Relaxed surfaces of Mg3Cu2 (P42/mnm)

Miller indices refer to the conventional cell with roughly a = 7.2 Å, c = 6.4 Å. A slab's termination, or an adsorbate's site, needn't be the most stable one. Unless it was free, the lattice is the bulk crystal's, which may come from another functional.

A (101) slab (24 Cu and 36 Mg atoms), relaxed in r2SCAN:
60
Lattice="7.183 0 0 0 9.7063 0 0 0 27.425" pbc="T T F"
Mg 6.238 1.507 7.242
Mg 4.537 6.36 7.242
Cu 6.186 4.207 7.517
Cu 4.589 9.061 7.517
Mg 3.634 3.286 7.658
Mg 7.141 8.139 7.658
Mg 2.177 0.633 7.812
Mg 1.414 5.487 7.812
Cu 0.944 2.939 8.456
Cu 2.647 7.792 8.456
Cu 4.468 1.074 9.196
Cu 6.307 5.927 9.196
Mg 5.758 3.316 9.915
Mg 5.017 8.169 9.915
Mg 0.019 0.627 10.052
Mg 3.572 5.48 10.052
Cu 0.9 4.589 10.343
Cu 2.692 9.442 10.343
Mg 2.542 2.504 10.592
Mg 1.049 7.357 10.592
Mg 4.626 0.971 11.973
Mg 6.149 5.824 11.973
Cu 4.474 3.742 12.22
Cu 6.301 8.595 12.22
Mg 0.004 2.827 12.527
Mg 3.587 7.68 12.527
Mg 1.452 0.155 12.702
Mg 2.139 5.008 12.702
Cu 2.701 2.439 13.386
Cu 0.89 7.292 13.386
Cu 6.293 0.564 14.039
Cu 4.482 5.418 14.039
Mg 5.043 2.849 14.723
Mg 5.731 7.702 14.723
Mg 3.596 0.176 14.898
Mg 7.179 5.029 14.898
Cu 2.709 4.114 15.205
Cu 0.882 8.967 15.205
Mg 1.034 2.032 15.452
Mg 2.557 6.885 15.452
Mg 6.134 0.499 16.833
Mg 4.641 5.353 16.833
Cu 6.283 3.267 17.082
Cu 4.491 8.121 17.082
Mg 3.611 2.377 17.373
Mg 7.164 7.23 17.373
Mg 1.425 4.54 17.51
Mg 2.166 9.394 17.51
Cu 0.876 1.929 18.229
Cu 2.715 6.782 18.229
Cu 4.536 0.064 18.969
Cu 6.239 4.918 18.969
Mg 5.768 2.37 19.613
Mg 5.006 7.223 19.613
Mg 3.549 4.57 19.767
Mg 0.042 9.423 19.767
Cu 0.997 3.649 19.908
Cu 2.594 8.502 19.908
Mg 2.646 1.496 20.183
Mg 0.945 6.349 20.183

A (100) slab (16 Cu and 24 Mg atoms), relaxed in r2SCAN with the first 15 atoms held:
40
Lattice="6.5281 0 0 0 7.183 0 0 0 27.8016" pbc="T T F"
Cu 2.022 4.476 11.636
Cu 4.506 4.476 11.636
Mg 0 2.56 11.783
Mg 3.264 2.139 12.204
Mg 0 5.73 12.89
Mg 3.264 6.151 13.311
Cu 1.242 0.884 13.459
Cu 5.286 0.884 13.459
Mg 1.632 3.591 14.343
Mg 4.896 3.591 14.343
Cu 1.242 6.299 15.227
Cu 5.286 6.299 15.227
Mg 3.264 1.032 15.375
Mg 0 1.453 15.796
Mg 3.264 5.044 16.482
Mg 1.604 3.832 7.275
Mg 4.924 3.832 7.275
Mg 3.264 0.961 8.185
Cu 1.2 6.342 8.178
Cu 5.328 6.342 8.178
Mg 0 1.519 8.462
Mg 3.264 5.11 9.352
Cu 2.014 2.71 9.843
Cu 4.514 2.71 9.843
Mg 0 4.637 9.804
Mg 1.611 0.048 10.75
Mg 4.917 0.048 10.75
Mg 0 4.599 16.901
Cu 2.033 2.68 17.131
Cu 4.495 2.68 17.131
Mg 1.639 0.001 17.919
Mg 4.889 0.001 17.919
Cu 2.03 4.513 18.793
Cu 4.498 4.513 18.793
Mg 0 2.573 19.013
Mg 3.264 2.248 19.65
Mg 0 5.503 20.17
Cu 1.191 0.65 20.412
Cu 5.337 0.65 20.412
Mg 3.264 6.187 20.448

A (310) slab (40 Cu and 60 Mg atoms), relaxed in r2SCAN:
100
Lattice="6.5281 0 0 0 22.7145 0 0 0 24.81" pbc="T T F"
Mg 3.264 20.998 7.22
Cu 2.071 5.705 7.392
Cu 4.457 5.705 7.392
Mg 3.264 16.999 7.635
Mg 0 7.401 7.701
Mg 0 17.693 7.663
Mg 1.656 0.925 7.829
Mg 4.872 0.925 7.829
Mg 0 4.014 7.84
Mg 0 20.916 7.759
Cu 1.203 9.962 7.918
Cu 5.325 9.962 7.918
Mg 1.575 12.623 7.949
Mg 4.953 12.623 7.949
Mg 3.264 7.997 8.048
Cu 1.189 15.338 8.142
Cu 5.339 15.338 8.142
Mg 3.264 3.513 8.294
Cu 2.009 19.148 8.593
Cu 4.519 19.148 8.593
Mg 3.264 10.512 9.617
Mg 3.264 14.496 9.597
Cu 2.009 21.435 9.561
Cu 4.519 21.435 9.561
Cu 1.244 2.784 9.91
Cu 5.284 2.784 9.91
Cu 1.265 8.521 9.858
Cu 5.264 8.521 9.858
Mg 1.635 5.704 9.951
Mg 4.893 5.704 9.951
Mg 0 10.98 10.032
Mg 0 14.24 10.225
Mg 0 0.354 10.28
Mg 1.613 16.98 10.322
Mg 4.915 16.98 10.322
Mg 0 19.701 10.436
Mg 3.264 0.904 10.524
Cu 2.024 12.505 10.927
Cu 4.504 12.505 10.927
Mg 3.264 19.458 10.967
Mg 3.264 7.752 11.482
Mg 3.264 3.585 11.712
Mg 0 4.114 11.964
Mg 0 7.532 12.002
Cu 2.025 14.732 12.018
Cu 4.504 14.732 12.018
Cu 1.249 1.736 12.209
Cu 5.28 1.736 12.209
Mg 1.683 10.222 12.405
Mg 4.845 10.222 12.405
Mg 1.631 21.579 12.405
Mg 4.897 21.579 12.405
Cu 1.249 18.707 12.601
Cu 5.28 18.707 12.601
Cu 2.025 5.711 12.792
Cu 4.504 5.711 12.792
Mg 0 12.911 12.808
Mg 0 16.329 12.846
Mg 3.264 16.858 13.098
Mg 3.264 12.691 13.328
Mg 3.264 0.985 13.843
Cu 2.024 7.938 13.883
Cu 4.504 7.938 13.883
Mg 3.264 19.539 14.286
Mg 0 0.742 14.374
Mg 1.613 3.463 14.488
Mg 4.915 3.463 14.488
Mg 0 20.089 14.53
Mg 0 6.203 14.585
Mg 0 9.463 14.778
Mg 1.635 14.739 14.859
Mg 4.893 14.739 14.859
Cu 1.244 17.659 14.9
Cu 5.284 17.659 14.9
Cu 1.265 11.922 14.952
Cu 5.264 11.922 14.952
Mg 3.264 5.947 15.213
Mg 3.264 9.931 15.193
Cu 2.009 21.723 15.249
Cu 4.519 21.723 15.249
Cu 2.009 1.295 16.217
Cu 4.519 1.295 16.217
Mg 3.264 16.93 16.516
Cu 1.189 5.105 16.668
Cu 5.339 5.105 16.668
Mg 3.264 12.446 16.762
Mg 1.575 7.82 16.861
Mg 4.953 7.82 16.861
Cu 1.203 10.482 16.892
Cu 5.325 10.482 16.892
Mg 0 16.429 16.97
Mg 1.656 19.518 16.981
Mg 4.872 19.518 16.981
Mg 0 2.75 17.147
Mg 0 13.042 17.109
Mg 0 22.242 17.051
Mg 3.264 3.444 17.175
Cu 2.071 14.738 17.418
Cu 4.457 14.738 17.418
Mg 3.264 22.16 17.59

A (212) slab (40 Cu and 60 Mg atoms), relaxed in r2SCAN:
100
Lattice="9.7063 0 0 4.3906 15.1565 0 0 0 25.7676" pbc="T T F"
Mg 5.979 14.013 7.356
Mg 4.273 0.076 7.843
Cu 9.348 7.221 7.895
Mg 9.084 0.909 8.033
Cu 3.347 10.99 7.988
Mg 6.631 7.3 8.073
Mg 3.398 3.262 8.188
Mg 8.601 9.833 8.241
Mg 6.423 2.278 8.314
Mg 11.555 8.728 8.401
Cu 8.093 12.645 8.407
Cu 11.21 14.699 8.4
Cu 10.412 3.198 8.483
Cu 4.599 8.996 8.463
Mg 5.92 11.234 8.48
Mg 8.266 4.823 8.635
Mg 10.691 12.008 8.614
Cu 1.955 1.109 8.796
Cu 5.547 4.794 8.898
Mg 11.236 5.635 9.255
Mg 13.424 13.296 9.381
Mg 4.19 6.886 9.97
Cu 9.511 13.948 10.007
Cu 8.649 2.604 10.054
Mg 9.072 7.621 10.374
Mg 6.737 14.085 10.355
Cu 6.779 6.197 10.537
Cu 10.351 10.024 10.535
Mg 3.369 10.228 10.495
Cu 0.263 0.556 10.585
Mg 4.223 1.459 10.605
Cu 3.815 4.306 10.584
Mg 6.386 9.067 10.599
Mg 7.196 0.347 10.836
Mg 1.55 2.902 10.913
Mg 8.254 11.641 10.93
Cu 11.655 7.93 11.048
Mg 6.382 3.556 11.11
Cu 5.492 11.721 11.132
Mg 9.076 4.887 11.707
Mg 11.253 12.464 11.706
Cu 5.101 5.642 12.248
Cu 8.691 9.421 12.294
Mg 4.23 13.776 12.408
Mg 2.349 5.692 12.518
Mg 8.745 1.866 12.749
Mg 9.089 14.41 12.663
Cu 10.016 7.363 12.845
Mg 4.203 8.27 12.799
Cu 5.931 1.634 12.922
Cu 3.849 11.157 12.912
Cu 6.782 12.997 12.856
Mg 2.038 0.727 12.969
Mg 7.202 7.131 13.018
Mg 11.249 9.743 13.105
Mg 3.892 3.305 13.25
Mg 6.401 10.378 13.36
Cu 1.14 3.355 13.52
Cu 11.647 14.732 13.474
Mg 6.871 4.11 14.06
Mg 9.084 11.689 14.061
Cu 5.14 12.432 14.636
Cu 4.292 1.067 14.72
Mg 9.565 5.441 14.658
Mg 12.083 12.512 14.838
Mg 4.691 6.095 14.855
Mg 8.751 8.65 14.932
Cu 9.167 2.8 15.231
Cu 2.426 4.691 15.184
Mg 11.724 7.538 15.163
Cu 5.978 8.441 15.182
Cu 9.987 14.13 15.233
Mg 13.951 15.086 15.169
Mg 7.262 13.925 15.273
Mg 6.875 1.376 15.393
Mg 3.894 10.069 15.413
Cu 7.298 6.392 15.714
Mg 2.051 2.111 15.797
Cu 10.826 10.205 15.761
Mg 6.913 10.857 16.387
Mg 4.711 3.362 16.513
Cu 10.4 4.203 16.869
Cu 4.285 7.888 16.972
Mg 7.681 4.174 17.133
Mg 9.647 12.145 17.153
Cu 1.641 0.001 17.305
Cu 5.534 5.799 17.285
Mg 4.711 12.919 17.288
Mg 4.392 0.269 17.366
Cu 9.128 9.454 17.367
Cu 12.245 11.508 17.361
Mg 9.524 6.719 17.454
Mg 11.736 14.32 17.527
Mg 2.842 5.735 17.58
Mg 9.315 1.697 17.695
Mg 6.863 8.088 17.735
Cu 7.285 13.163 17.779
Cu 6.599 1.776 17.873
Mg 11.674 8.921 17.924
Mg 4.653 10.14 18.412
